Relaxed crystal structures

CaMoO4 (P4/nbm), relaxed in r2SCAN:
{"group": "P4/nbm", "origin": 2, "cell": {"a": 5.573, "c": 4.944}, "sites": [["Ca", "2a", 0.25, 0.25, 0], ["Mo", "2d", 0.75, 0.25, 0.5], ["O", "8m", 0.0764, 0.9236, 0.2688]]}

Ca2MgMoO6 (P21/c), relaxed in r2SCAN:
{"group": "P2_1/c", "cell": {"a": 5.389, "b": 5.551, "c": 9.394, "beta": 125.11}, "sites": [["Ca", "4e", 0.2598, 0.0523, 0.7479], ["Mg", "2a", 0, 0, 0], ["Mo", "2d", 0.5, 0, 0.5], ["O", "4e", 0.1711, 0.0271, 0.2595], ["O", "4e", 0.2571, 0.6949, 0.0437], ["O", "4e", 0.3571, 0.216, 0.0489]]}
